Relaxed structures from a DFT study of the reaction O-Hf(NEt2)3* + H2O + H2O → O-Hf(NEt2)2(OH)* + HNEt2 + H2O (co-reactant's ligand exchange; following O-H* + Hf(NEt2)4 → O-Hf(NEt2)3* + HNEt2; the grafted Hf is bonded to one O and one OH of the surface) on α-cristobalite SiO2(101) with 4.9 single silanols per nm²

They can include metastable forms and reference structures, such as a clean host or a free molecule. Learned potentials proposed many of the starting structures, and made any amorphous part.

A slab (C12H49HfN3O66Si32), relaxed in r2SCAN+rVV10 with the first 40 atoms held:
163
Lattice="12.8567 0 0 -2.0524 12.6918 0 0 0 27.5" pbc="T T F"
H 7.08 2.814 6
H 3.353 5.987 6
H -0.375 9.16 6
H 8.755 12.333 6
H 1.73 0.184 6.474
H 10.859 3.357 6.474
H 7.132 6.53 6.474
H 3.405 9.703 6.474
O 5.86 1.102 7.332
O 2.133 4.275 7.332
O 11.262 7.448 7.332
O 7.535 10.621 7.332
Si 6.589 2.542 7.355
Si 2.862 5.715 7.355
Si -0.866 8.888 7.355
Si 8.264 12.061 7.355
Si 2.254 0.294 7.843
O 9.266 0.518 7.774
Si 11.383 3.467 7.843
O 5.539 3.691 7.774
Si 7.656 6.64 7.843
O 1.812 6.864 7.774
Si 3.929 9.813 7.843
O 10.942 10.037 7.774
O 0 2.816 7.898
O 9.129 5.989 7.898
O 5.402 9.162 7.898
O 1.675 12.335 7.898
Si 5.232 0.017 8.345
O 2.383 1.84 8.29
Si 1.505 3.19 8.345
O 11.512 5.013 8.29
Si 10.634 6.363 8.345
O 7.785 8.186 8.29
Si 6.907 9.536 8.345
O 4.058 11.358 8.29
O 7.806 2.577 8.414
O 4.078 5.75 8.414
O 0.351 8.923 8.414
O 9.48 12.096 8.414
Si 5.377 4.891 8.849
Si 1.654 8.065 8.849
Si 9.106 1.718 8.852
O 10.406 2.677 8.865
O 6.68 5.847 8.864
O 2.953 9.023 8.863
Si 10.782 11.238 8.851
O -0.777 12.198 8.863
O 5.224 0.694 9.807
O 1.509 3.826 9.832
O 10.634 6.993 9.831
O 6.922 10.197 9.819
O 8.936 1.123 10.347
O 5.179 4.298 10.336
O 1.493 7.467 10.341
O 10.612 10.645 10.343
O 5.54 8.486 11.221
O 1.754 11.71 11.222
Si 4.571 0.441 11.258
O 0.095 2.166 11.288
Si 0.884 3.579 11.296
O 9.25 5.328 11.322
Si 9.997 6.762 11.292
Si 6.291 9.917 11.272
O 8.976 7.956 11.649
O 3.573 1.638 11.664
O -0.132 4.788 11.67
O 5.24 11.08 11.668
Si 9.438 1.318 11.876
Si 5.698 4.496 11.856
Si 2.013 7.713 11.857
Si -1.724 10.844 11.865
O 10.905 0.698 12.123
O 7.162 3.845 12.054
O 3.474 7.079 12.115
O -0.257 10.22 12.101
O 5.859 6.061 12.214
O 2.135 9.277 12.195
O -1.611 12.411 12.236
O 5.793 0.464 12.32
O 9.553 2.881 12.254
Si 12.449 1.083 12.392
O 2.046 3.615 12.414
Si 8.688 4.238 12.387
O 11.203 6.822 12.376
Si 5.03 7.435 12.352
O 7.463 9.962 12.381
Si 1.289 10.65 12.37
Si -0.328 5.98 12.738
Si 5.025 12.279 12.725
O 8.383 0.53 12.826
Si 3.371 2.768 12.821
O 4.654 3.76 12.839
O 0.958 6.949 12.827
Si 8.779 9.109 12.778
O 10.085 10.063 12.823
O 5.273 8.095 13.82
O 1.58 11.282 13.801
O -0.21 1.698 13.885
O 8.792 4.823 13.899
H 0.697 1.723 14.218
O -0.691 5.414 14.238
H 6.179 8.068 14.16
O 8.436 8.486 14.231
O 4.606 11.691 14.205
H 6.179 1.583 14.287
O 3.057 2.141 14.266
H 9.669 4.841 14.293
H 4.944 10.835 14.5
H -0.088 4.788 14.65
H 9.16 8.051 14.722
H 3.772 1.712 14.854
H -0.952 10.355 14.964
H 11.268 6.886 15.108
H -0.175 12.671 15.109
H 11.272 8.425 15.198
H 10.526 11.441 15.182
C 6.059 1.867 15.332
H 5.766 2.926 15.305
H 8.164 2.296 15.469
O 10.777 7.642 15.473
Hf 2.434 11.74 15.549
H 3.682 8.389 15.574
H 2.066 9.056 15.646
C -1.44 11.038 15.667
N 4.948 1.087 15.904
H 6.265 10.04 15.859
C 7.405 1.752 16.038
C -0.458 12.147 16.029
H 7.721 0.709 16.113
C 2.999 8.948 16.224
N 3.514 10.3 16.48
H 11.102 10.477 16.55
H 1.091 0.204 16.657
H 5.714 8.578 16.681
N 0.758 11.66 16.673
C 5.916 9.642 16.817
H 7.375 2.181 17.04
H 3.371 1.58 17.203
C 4.46 1.684 17.166
H 4.674 2.761 17.151
H 2.259 7.163 17.173
H 11.301 7.678 17.319
C 4.686 10.385 17.334
C 2.696 8.119 17.467
H 6.744 9.74 17.522
H 4.934 11.445 17.457
H -0.001 10.092 17.885
H 3.606 7.903 18.031
C 0.54 11.043 17.98
O -1.06 7.795 18.144
H 1.988 8.617 18.128
H 4.452 10.015 18.344
C 5.045 1.066 18.433
H 1.523 10.792 18.385
H 4.797 0.003 18.492
H 6.13 1.16 18.466
H -1.241 12.084 18.695
H 11.182 7.556 18.841
C -0.2 11.926 18.981
H 2.33 0.211 19.077
H 4.634 1.55 19.323
H -0.202 11.447 19.961

A slab (C12H49HfN3O66Si32), relaxed in r2SCAN+rVV10 with the first 40 atoms held:
163
Lattice="12.8567 0 0 -2.0524 12.6918 0 0 0 27.5" pbc="T T F"
H 7.08 2.814 6
H 3.353 5.987 6
H -0.375 9.16 6
H 8.755 12.333 6
H 1.73 0.184 6.474
H 10.859 3.357 6.474
H 7.132 6.53 6.474
H 3.405 9.703 6.474
O 5.86 1.102 7.332
O 2.133 4.275 7.332
O 11.262 7.448 7.332
O 7.535 10.621 7.332
Si 6.589 2.542 7.355
Si 2.862 5.715 7.355
Si -0.866 8.888 7.355
Si 8.264 12.061 7.355
Si 2.254 0.294 7.843
O 9.266 0.518 7.774
Si 11.383 3.467 7.843
O 5.539 3.691 7.774
Si 7.656 6.64 7.843
O 1.812 6.864 7.774
Si 3.929 9.813 7.843
O 10.942 10.037 7.774
O 0 2.816 7.898
O 9.129 5.989 7.898
O 5.402 9.162 7.898
O 1.675 12.335 7.898
Si 5.232 0.017 8.345
O 2.383 1.84 8.29
Si 1.505 3.19 8.345
O 11.512 5.013 8.29
Si 10.634 6.363 8.345
O 7.785 8.186 8.29
Si 6.907 9.536 8.345
O 4.058 11.358 8.29
O 7.806 2.577 8.414
O 4.078 5.75 8.414
O 0.351 8.923 8.414
O 9.48 12.096 8.414
Si 5.373 4.891 8.847
Si 1.651 8.065 8.844
Si 9.105 1.719 8.86
O 10.407 2.675 8.864
O 6.68 5.843 8.866
O 2.955 9.019 8.865
Si 10.783 11.241 8.851
O -0.774 12.196 8.863
O 5.238 0.689 9.809
O 1.548 3.826 9.824
O 6.934 10.189 9.824
O 10.638 6.942 9.855
O 5.128 4.311 10.329
O 1.457 7.465 10.329
O 8.933 1.15 10.367
O 10.611 10.669 10.352
O 0.121 2.129 11.225
O 5.629 8.418 11.218
O 1.82 11.644 11.194
Si 4.604 0.392 11.26
Si 0.911 3.542 11.272
Si 10.057 6.71 11.342
Si 6.336 9.87 11.284
O 9.295 5.292 11.442
O -0.115 4.742 11.628
O 3.584 1.56 11.691
O 9.044 7.92 11.692
O 5.254 10.993 11.71
Si 5.692 4.451 11.837
Si 2.013 7.666 11.833
Si 9.43 1.312 11.904
O 7.154 3.784 11.917
Si -1.696 10.857 11.867
O 3.486 7.021 12.003
O 10.915 0.711 12.108
O -0.23 10.223 12.056
O 2.148 9.221 12.219
O 5.826 0.402 12.323
O 5.849 6.005 12.265
Si 5.026 7.386 12.307
Si 1.318 10.609 12.349
O -1.597 12.418 12.276
Si 12.46 1.094 12.367
O 9.508 2.851 12.373
O 2.06 3.553 12.402
O 11.273 6.772 12.416
O 7.515 9.92 12.387
Si 8.622 4.208 12.454
Si 5.046 12.212 12.747
O 8.41 0.452 12.833
Si 3.383 2.713 12.826
O 4.671 3.696 12.83
Si -0.265 5.893 12.75
O 1.008 6.879 12.824
Si 8.852 9.101 12.781
O 10.13 10.071 12.833
O 5.254 8.146 13.739
O -0.202 1.798 13.827
O 1.598 11.266 13.772
O 8.458 4.75 13.953
H 0.688 1.754 14.206
O -0.485 5.211 14.219
O 4.63 11.614 14.232
H 6.242 1.539 14.252
O 3.077 2.112 14.282
H -0.446 4.248 14.266
O 8.674 8.484 14.284
H 4.886 10.701 14.422
H 9.105 5.258 14.489
H 4.697 7.884 14.48
H 7.79 8.152 14.479
H 2.748 8.08 14.844
H 3.81 1.706 14.865
H -0.203 12.612 14.942
H 10.962 6.05 15.028
H 9.852 7.156 14.992
H 5.846 2.9 15.25
H -1.179 10.318 15.22
H 10.444 11.588 15.165
C 6.129 1.838 15.293
H 8.229 2.277 15.43
O 10.123 6.333 15.435
Hf 2.394 11.756 15.525
C -1.582 11.186 15.747
N 5.011 1.079 15.882
C 2.872 7.801 15.895
H 5.99 9.514 15.901
C -0.503 12.246 15.93
C 7.475 1.727 15.997
H 7.796 0.685 16.072
H 2.157 6.999 16.093
H 3.873 7.392 16.065
H 1.131 0.425 16.457
N 3.34 10.226 16.503
N 0.698 11.762 16.616
H 1.51 9.223 16.667
H 10.879 10.837 16.702
H 11.267 7.302 16.771
C 2.578 9.008 16.784
H 7.443 2.155 17
C 5.71 9.456 16.957
H 4.835 2.75 17.148
H 4.906 11.435 17.134
H 3.473 1.637 17.202
C 4.565 1.686 17.155
O -0.878 7.802 17.2
H 5.453 8.421 17.185
C 4.557 10.406 17.281
H 6.592 9.715 17.547
H 2.716 8.73 17.84
H -0.623 7.254 17.947
H -0.169 10.321 17.892
C 0.442 11.231 17.952
C 5.136 1.027 18.407
H 6.225 1.056 18.418
H 4.326 10.318 18.356
H 1.403 10.925 18.376
H 2.776 12.671 18.465
H -1.242 12.464 18.581
C -0.229 12.218 18.903
H 2.391 0.455 18.977
H 4.77 1.527 19.308
H -0.3 11.78 19.901

A slab (C12H49HfN3O66Si32), relaxed in r2SCAN+rVV10 with the first 40 atoms held:
163
Lattice="12.8567 0 0 -2.0524 12.6918 0 0 0 27.5" pbc="T T F"
H 7.08 2.814 6
H 3.353 5.987 6
H -0.375 9.16 6
H 8.755 12.333 6
H 1.73 0.184 6.474
H 10.859 3.357 6.474
H 7.132 6.53 6.474
H 3.405 9.703 6.474
O 5.86 1.102 7.332
O 2.133 4.275 7.332
O 11.262 7.448 7.332
O 7.535 10.621 7.332
Si 6.589 2.542 7.355
Si 2.862 5.715 7.355
Si -0.866 8.888 7.355
Si 8.264 12.061 7.355
Si 2.254 0.294 7.843
O 9.266 0.518 7.774
Si 11.383 3.467 7.843
O 5.539 3.691 7.774
Si 7.656 6.64 7.843
O 1.812 6.864 7.774
Si 3.929 9.813 7.843
O 10.942 10.037 7.774
O 0 2.816 7.898
O 9.129 5.989 7.898
O 5.402 9.162 7.898
O 1.675 12.335 7.898
Si 5.232 0.017 8.345
O 2.383 1.84 8.29
Si 1.505 3.19 8.345
O 11.512 5.013 8.29
Si 10.634 6.363 8.345
O 7.785 8.186 8.29
Si 6.907 9.536 8.345
O 4.058 11.358 8.29
O 7.806 2.577 8.414
O 4.078 5.75 8.414
O 0.351 8.923 8.414
O 9.48 12.096 8.414
Si 5.373 4.89 8.847
Si 1.655 8.065 8.849
Si 9.106 1.719 8.856
O 10.407 2.676 8.865
O 6.68 5.843 8.865
O 2.952 9.025 8.864
Si 10.781 11.239 8.854
O -0.775 12.196 8.863
O 5.227 0.693 9.807
O 1.544 3.827 9.824
O 6.914 10.214 9.807
O 10.633 6.955 9.854
O 5.136 4.295 10.326
O 1.505 7.463 10.342
O 8.936 1.145 10.36
O 10.605 10.668 10.355
O 0.096 2.161 11.244
O 5.566 8.471 11.207
O 1.744 11.709 11.209
Si 4.567 0.437 11.254
Si 0.893 3.571 11.27
Si 10.026 6.738 11.336
Si 6.289 9.918 11.258
O 9.241 5.329 11.404
O -0.124 4.787 11.602
O 3.568 1.631 11.662
O 9.028 7.953 11.699
O 5.217 11.061 11.663
Si 5.681 4.477 11.838
Si 9.42 1.335 11.896
Si 2.017 7.714 11.859
Si -1.739 10.867 11.882
O 7.134 3.795 11.974
O 10.897 0.733 12.14
O 3.485 7.1 12.134
O -0.272 10.238 12.107
O 5.856 6.04 12.2
O 2.121 9.281 12.192
O 5.783 0.45 12.324
O 9.509 2.884 12.326
Si 5.051 7.428 12.344
O 7.477 9.992 12.342
O -1.624 12.433 12.269
Si 12.445 1.114 12.379
O 2.033 3.598 12.409
Si 8.621 4.235 12.434
O 11.225 6.757 12.434
Si 1.277 10.654 12.359
Si -0.28 5.921 12.739
Si 5.015 12.263 12.719
O 8.377 0.504 12.825
Si 3.362 2.761 12.817
O 4.642 3.753 12.84
O 0.959 6.954 12.826
Si 8.773 9.132 12.786
O 10.069 10.098 12.844
O -0.194 1.803 13.846
O 5.329 8.094 13.804
O 1.582 11.289 13.788
O 8.549 4.771 13.948
H 6.259 8.141 14.082
H 0.715 1.798 14.179
H -0.428 4.257 14.25
O -0.395 5.22 14.212
O 8.336 8.549 14.228
O 4.598 11.664 14.2
H 6.167 1.558 14.302
O 3.039 2.13 14.261
H 9.167 5.392 14.367
H 4.952 10.81 14.482
H 8.896 7.902 14.716
H 3.744 1.692 14.841
H -1.089 10.323 15.033
H -0.16 12.629 15.1
H 10.495 11.533 15.201
C 6.046 1.832 15.35
H 5.745 2.889 15.332
H 8.145 2.286 15.495
H -0.221 6.532 15.538
O 9.731 6.703 15.537
H 3.768 8.36 15.505
H 2.143 8.995 15.504
Hf 2.442 11.699 15.536
H 10.67 6.964 15.734
C -1.505 11.08 15.704
H -0.182 8.067 15.752
N 4.941 1.038 15.918
H 6.287 10.049 15.893
C -0.451 12.13 16.031
H 7.721 0.68 16.108
C 7.394 1.721 16.053
O -0.591 7.257 16.072
C 3.042 8.887 16.134
H 9.327 6.507 16.387
N 3.513 10.239 16.456
H 5.737 8.549 16.642
H 10.983 10.579 16.602
H 1.158 0.222 16.662
N 0.755 11.584 16.654
C 5.919 9.61 16.825
H 2.315 7.05 16.995
H 7.357 2.127 17.064
H 3.355 1.508 17.214
C 4.443 1.621 17.18
H 4.646 2.7 17.172
C 2.697 8.013 17.336
C 4.665 10.316 17.338
H 4.893 11.376 17.498
H 6.726 9.692 17.556
H -0.056 10.019 17.83
H 3.58 7.816 17.947
C 0.523 10.949 17.945
H 1.939 8.474 17.969
H 4.417 9.912 18.331
H 1.497 10.65 18.339
C 5.031 1.002 18.445
H 6.115 1.104 18.48
H 2.739 12.628 18.498
H -1.216 12.042 18.686
C -0.184 11.831 18.971
H 2.387 0.092 19.091
H 4.614 1.478 19.338
H -0.207 11.328 19.94

A slab (C12H49HfN3O66Si32), relaxed in r2SCAN+rVV10 with the first 40 atoms held:
163
Lattice="12.8567 0 0 -2.0524 12.6918 0 0 0 27.5" pbc="T T F"
H 7.08 2.814 6
H 3.353 5.987 6
H -0.375 9.16 6
H 8.755 12.333 6
H 1.73 0.184 6.474
H 10.859 3.357 6.474
H 7.132 6.53 6.474
H 3.405 9.703 6.474
O 5.86 1.102 7.332
O 2.133 4.275 7.332
O 11.262 7.448 7.332
O 7.535 10.621 7.332
Si 6.589 2.542 7.355
Si 2.862 5.715 7.355
Si -0.866 8.888 7.355
Si 8.264 12.061 7.355
Si 2.254 0.294 7.843
O 9.266 0.518 7.774
Si 11.383 3.467 7.843
O 5.539 3.691 7.774
Si 7.656 6.64 7.843
O 1.812 6.864 7.774
Si 3.929 9.813 7.843
O 10.942 10.037 7.774
O 0 2.816 7.898
O 9.129 5.989 7.898
O 5.402 9.162 7.898
O 1.675 12.335 7.898
Si 5.232 0.017 8.345
O 2.383 1.84 8.29
Si 1.505 3.19 8.345
O 11.512 5.013 8.29
Si 10.634 6.363 8.345
O 7.785 8.186 8.29
Si 6.907 9.536 8.345
O 4.058 11.358 8.29
O 7.806 2.577 8.414
O 4.078 5.75 8.414
O 0.351 8.923 8.414
O 9.48 12.096 8.414
Si 1.652 8.063 8.846
Si 10.782 11.236 8.85
Si 9.108 1.72 8.851
O 10.407 2.677 8.865
Si 5.378 4.891 8.856
O 6.678 5.851 8.862
O 2.951 9.024 8.863
O -0.778 12.196 8.863
O 5.206 0.69 9.814
O 1.497 3.854 9.808
O 10.654 6.992 9.832
O 6.915 10.19 9.824
O 1.479 7.455 10.33
O 10.609 10.62 10.333
O 8.945 1.134 10.352
O 5.21 4.319 10.357
O 5.476 8.527 11.246
Si 4.526 0.495 11.265
O 0.073 2.235 11.297
Si 0.855 3.66 11.272
O 9.178 5.367 11.275
Si 9.99 6.769 11.281
Si 6.263 9.938 11.271
O 1.698 11.765 11.257
O -0.169 4.87 11.59
O 8.98 7.993 11.599
O 5.231 11.13 11.645
O 3.55 1.702 11.664
Si 9.429 1.366 11.882
Si 5.665 4.539 11.897
Si 1.949 7.718 11.854
Si 11.098 10.865 11.859
O 2.092 9.298 12.14
O -0.298 10.25 12.148
O 10.892 0.761 12.176
O 9.52 2.931 12.246
O 7.135 3.921 12.174
O 5.808 6.114 12.246
O 3.413 7.103 12.151
O -1.639 12.443 12.151
O 5.754 0.495 12.336
Si 12.456 1.125 12.378
O 2.039 3.736 12.351
Si 8.684 4.304 12.397
O 11.126 6.787 12.431
Si 4.96 7.477 12.377
O 7.426 9.972 12.395
Si 1.254 10.662 12.365
Si 8.76 9.12 12.741
Si 5.008 12.328 12.695
O 8.355 0.586 12.824
Si 3.298 2.823 12.845
Si -0.372 5.963 12.777
O 0.881 6.993 12.823
O 10.025 10.12 12.822
O 4.614 3.8 12.861
O 5.186 8.157 13.847
O 1.607 11.248 13.817
O -0.122 1.662 13.887
O 8.925 4.932 13.883
H 0.82 1.776 14.113
H 6.199 1.772 14.203
H 9.833 4.88 14.215
O -0.644 5.276 14.21
H 6.103 8.164 14.157
O 8.411 8.418 14.172
O 4.622 11.703 14.185
O 2.953 2.215 14.264
H 8.856 7.589 14.377
H 4.895 10.793 14.376
H 0.067 4.752 14.642
H 2.396 8.518 14.652
H 2.063 0.136 15.128
H 2.009 3.304 15.084
H -0.996 10.516 15.059
H 4.175 1.612 15.187
H 10.651 11.803 15.174
C 6.144 2.016 15.262
H 5.901 3.083 15.304
H 8.252 2.295 15.372
O 1.373 3.927 15.55
Hf 2.514 11.731 15.48
C 2.094 8.408 15.693
C -1.39 11.307 15.702
N 4.966 1.274 15.815
H 11.981 1.853 15.838
H 6.325 10.383 15.836
H 7.746 0.707 15.931
C 7.479 1.765 15.932
H 1.847 7.358 15.856
H 1.184 8.993 15.852
H 1.93 4.583 15.975
C -0.303 12.316 16.045
H 4.095 8.228 16.413
N 3.545 10.257 16.403
H -0.031 2.86 16.555
C 3.217 8.855 16.608
H 11.046 10.843 16.596
H 1.335 0.413 16.686
O 12.136 2.204 16.723
N 0.891 11.715 16.659
C 6.027 10.148 16.861
H 7.514 2.14 16.955
H 6.036 9.064 16.974
H 4.725 11.83 17.106
H 3.471 1.699 17.207
C 4.558 1.792 17.158
H 4.8 2.86 17.191
C 4.661 10.736 17.21
H 6.793 10.558 17.521
H 2.941 8.696 17.663
H 0.03 10.141 17.765
C 0.642 11.041 17.926
C 5.178 1.077 18.343
H 4.454 10.557 18.278
H 1.604 10.687 18.308
H 4.889 0.024 18.361
H 6.265 1.14 18.351
H -1.051 12.188 18.684
C -0.038 11.91 18.979
H 2.575 0.139 19.154
H 4.812 1.526 19.268
H -0.104 11.367 19.924

A slab (C12H45HfN3O64Si32), relaxed in r2SCAN+rVV10 with the first 40 atoms held:
157
Lattice="12.8567 0 0 -2.0524 12.6918 0 0 0 27.5" pbc="T T F"
H 7.08 2.814 6
H 3.353 5.987 6
H -0.375 9.16 6
H 8.755 12.333 6
H 1.73 0.184 6.474
H 10.859 3.357 6.474
H 7.132 6.53 6.474
H 3.405 9.703 6.474
O 5.86 1.102 7.332
O 2.133 4.275 7.332
O 11.262 7.448 7.332
O 7.535 10.621 7.332
Si 6.589 2.542 7.355
Si 2.862 5.715 7.355
Si -0.866 8.888 7.355
Si 8.264 12.061 7.355
Si 2.254 0.294 7.843
O 9.266 0.518 7.774
Si 11.383 3.467 7.843
O 5.539 3.691 7.774
Si 7.656 6.64 7.843
O 1.812 6.864 7.774
Si 3.929 9.813 7.843
O 10.942 10.037 7.774
O 0 2.816 7.898
O 9.129 5.989 7.898
O 5.402 9.162 7.898
O 1.675 12.335 7.898
Si 5.232 0.017 8.345
O 2.383 1.84 8.29
Si 1.505 3.19 8.345
O 11.512 5.013 8.29
Si 10.634 6.363 8.345
O 7.785 8.186 8.29
Si 6.907 9.536 8.345
O 4.058 11.358 8.29
O 7.806 2.577 8.414
O 4.078 5.75 8.414
O 0.351 8.923 8.414
O 9.48 12.096 8.414
Si 9.107 1.72 8.853
O 10.407 2.677 8.864
Si 5.378 4.892 8.852
O 6.679 5.85 8.863
Si 1.651 8.063 8.851
O 2.952 9.021 8.863
Si 10.781 11.238 8.854
O -0.777 12.197 8.863
O 5.215 0.687 9.811
O 1.522 3.833 9.822
O 10.652 7 9.826
O 6.907 10.189 9.824
O 5.202 4.31 10.349
O 1.475 7.455 10.337
O 8.936 1.142 10.356
O 10.597 10.66 10.351
O 5.461 8.526 11.24
O 1.698 11.736 11.227
Si 4.533 0.457 11.254
O 0.055 2.189 11.252
Si 0.847 3.604 11.264
O 9.179 5.356 11.254
Si 9.976 6.767 11.266
Si 6.25 9.937 11.272
O 3.549 1.675 11.634
O -0.171 4.821 11.582
O 8.962 7.98 11.593
O 5.226 11.128 11.657
Si 9.406 1.367 11.891
Si 5.66 4.539 11.885
Si 1.936 7.712 11.869
Si 11.082 10.873 11.885
O -0.312 10.259 12.145
O 10.87 0.763 12.18
O 7.125 3.92 12.167
O 5.795 6.11 12.23
O 3.404 7.103 12.166
O 2.058 9.286 12.17
O -1.667 12.443 12.248
O 5.745 0.475 12.332
O 9.508 2.934 12.258
Si 12.426 1.134 12.391
O 1.99 3.635 12.401
Si 8.672 4.308 12.388
O 11.129 6.789 12.402
Si 4.955 7.478 12.376
O 7.419 9.965 12.39
Si 1.242 10.67 12.377
Si -0.39 5.938 12.736
Si 8.743 9.105 12.739
Si 4.995 12.315 12.723
O 8.338 0.586 12.83
Si 3.32 2.792 12.8
O 4.593 3.797 12.839
O 0.871 6.946 12.823
O 10.014 10.096 12.826
O 5.213 8.143 13.843
O 1.586 11.297 13.799
O -0.173 1.797 13.859
O 8.911 4.974 13.859
H 6.135 8.141 14.139
H 0.748 1.796 14.164
O 2.985 2.14 14.229
H 9.826 4.953 14.173
O -0.723 5.213 14.158
O 8.387 8.388 14.161
O 4.599 11.712 14.207
H 6.068 1.614 14.268
H -0.309 4.36 14.327
H 8.787 7.531 14.34
H 4.977 10.875 14.505
H 2.742 8.727 14.621
H 3.679 1.719 14.858
H -1.19 10.524 15.061
H 1.974 0.09 15.232
H 5.622 2.965 15.246
H 10.53 11.873 15.217
C 5.94 1.918 15.305
H 7.988 2.532 15.532
Hf 2.434 11.735 15.547
C 2.433 8.443 15.629
H 2.364 7.355 15.658
C -1.546 11.309 15.732
H 1.433 8.848 15.814
N 4.85 1.116 15.896
H 7.708 0.851 15.985
C 7.283 1.855 16.02
C -0.399 12.232 16.126
H 3.364 3.363 16.542
H 4.412 8.48 16.467
C 3.435 8.954 16.648
N 3.572 10.399 16.58
H 10.853 10.832 16.601
N 0.77 11.542 16.672
H 1.289 0.309 16.825
H 7.203 2.161 17.066
H 4.982 3.756 17.135
C 4.47 1.626 17.234
H 5.574 10.461 17.235
H 4.739 12.006 17.213
C 4.117 3.11 17.291
C 4.606 10.943 17.452
H 3.609 1.046 17.567
H -0.237 9.964 17.645
H 3.12 8.637 17.653
C 0.507 10.745 17.86
H 5.272 1.429 17.962
H 1.432 10.226 18.117
H 3.709 3.342 18.276
C 4.308 10.825 18.945
H -0.915 12.053 18.875
C 0.036 11.552 19.067
H 3.373 11.334 19.188
H 4.222 9.784 19.259
H 0.771 12.314 19.336
H 5.109 11.283 19.529
H -0.106 10.896 19.928

A slab (C8H36HfN2O65Si32), relaxed in r2SCAN+rVV10 with the first 40 atoms held:
144
Lattice="12.8567 0 0 -2.0524 12.6918 0 0 0 27.5" pbc="T T F"
H 7.08 2.814 6
H 3.353 5.987 6
H -0.375 9.16 6
H 8.755 12.333 6
H 1.73 0.184 6.474
H 10.859 3.357 6.474
H 7.132 6.53 6.474
H 3.405 9.703 6.474
O 5.86 1.102 7.332
O 2.133 4.275 7.332
O 11.262 7.448 7.332
O 7.535 10.621 7.332
Si 6.589 2.542 7.355
Si 2.862 5.715 7.355
Si -0.866 8.888 7.355
Si 8.264 12.061 7.355
Si 2.254 0.294 7.843
O 9.266 0.518 7.774
Si 11.383 3.467 7.843
O 5.539 3.691 7.774
Si 7.656 6.64 7.843
O 1.812 6.864 7.774
Si 3.929 9.813 7.843
O 10.942 10.037 7.774
O 0 2.816 7.898
O 9.129 5.989 7.898
O 5.402 9.162 7.898
O 1.675 12.335 7.898
Si 5.232 0.017 8.345
O 2.383 1.84 8.29
Si 1.505 3.19 8.345
O 11.512 5.013 8.29
Si 10.634 6.363 8.345
O 7.785 8.186 8.29
Si 6.907 9.536 8.345
O 4.058 11.358 8.29
O 7.806 2.577 8.414
O 4.078 5.75 8.414
O 0.351 8.923 8.414
O 9.48 12.096 8.414
Si 1.65 8.062 8.849
Si 9.107 1.719 8.853
O 10.407 2.677 8.865
Si 5.379 4.893 8.852
O 6.679 5.85 8.863
O 2.951 9.021 8.863
Si 10.78 11.238 8.853
O -0.775 12.194 8.864
O 5.215 0.669 9.822
O 1.522 3.835 9.821
O 10.657 7.012 9.821
O 6.917 10.188 9.823
O 1.469 7.437 10.327
O 10.583 10.662 10.349
O 8.936 1.145 10.357
O 5.206 4.318 10.351
O 9.207 5.354 11.239
O 5.459 8.54 11.243
Si 4.556 0.464 11.281
O 0.092 2.174 11.264
Si 0.861 3.601 11.269
Si 9.989 6.773 11.263
Si 6.257 9.946 11.27
O 1.725 11.741 11.295
O -0.171 4.803 11.593
O 8.966 7.976 11.598
O 5.243 11.153 11.634
O 3.568 1.684 11.65
Si 9.425 1.368 11.887
Si 5.686 4.551 11.881
Si 1.947 7.685 11.854
Si 11.085 10.86 11.879
O 7.153 3.929 12.145
O 3.417 7.074 12.13
O 2.075 9.259 12.149
O -0.309 10.228 12.098
O 10.89 0.755 12.156
O 5.821 6.123 12.227
O 9.533 2.934 12.255
O -1.649 12.425 12.256
O 5.772 0.509 12.357
Si 12.445 1.118 12.393
O 2.016 3.656 12.395
Si 8.699 4.311 12.376
O 11.147 6.795 12.393
Si 4.957 7.478 12.368
O 7.422 9.966 12.393
Si 1.239 10.626 12.382
Si -0.384 5.933 12.737
Si 8.746 9.102 12.745
Si 5.018 12.325 12.718
O 8.364 0.591 12.84
Si 3.345 2.819 12.799
O 4.631 3.805 12.845
O 0.891 6.925 12.819
O 10.021 10.089 12.829
O 8.933 4.984 13.843
O 5.172 8.145 13.841
O -0.179 1.776 13.866
O 1.525 11.165 13.852
H 0.73 1.757 14.2
O 3.012 2.194 14.244
H 9.844 4.956 14.168
O -0.73 5.225 14.164
H 6.083 8.148 14.168
O 8.391 8.387 14.166
O 4.634 11.678 14.184
H 8.775 7.52 14.334
H -0.292 4.392 14.365
H 4.989 10.815 14.439
H 2.534 8.564 14.748
H 3.739 1.771 14.778
H -1.021 10.63 15.05
H 5.766 1.272 15.234
H 2.009 0.203 15.39
H 10.589 11.833 15.418
O 4.931 0.906 15.537
Hf 2.477 11.626 15.521
C 2.287 8.4 15.8
C -1.404 11.299 15.822
H 2.104 7.333 15.931
H 6.431 10.574 15.937
H 1.356 8.93 16.027
C -0.317 12.278 16.255
H 4.324 8.29 16.434
N 3.67 10.296 16.505
C 3.429 8.874 16.682
H 11.105 10.688 16.657
N 0.889 11.623 16.761
H 1.338 0.29 17
C 6.152 10.312 16.961
H 6.22 9.229 17.064
H 4.757 11.921 17.24
C 4.757 10.825 17.321
H 6.9 10.753 17.622
H 3.202 8.664 17.741
C 0.76 11.089 18.107
H 1.522 10.318 18.247
H -0.211 10.589 18.227
H 4.564 10.604 18.383
H 2.239 0.257 19.083
H 1.914 12.6 19.14
C 0.921 12.15 19.194
H 0.792 11.712 20.186
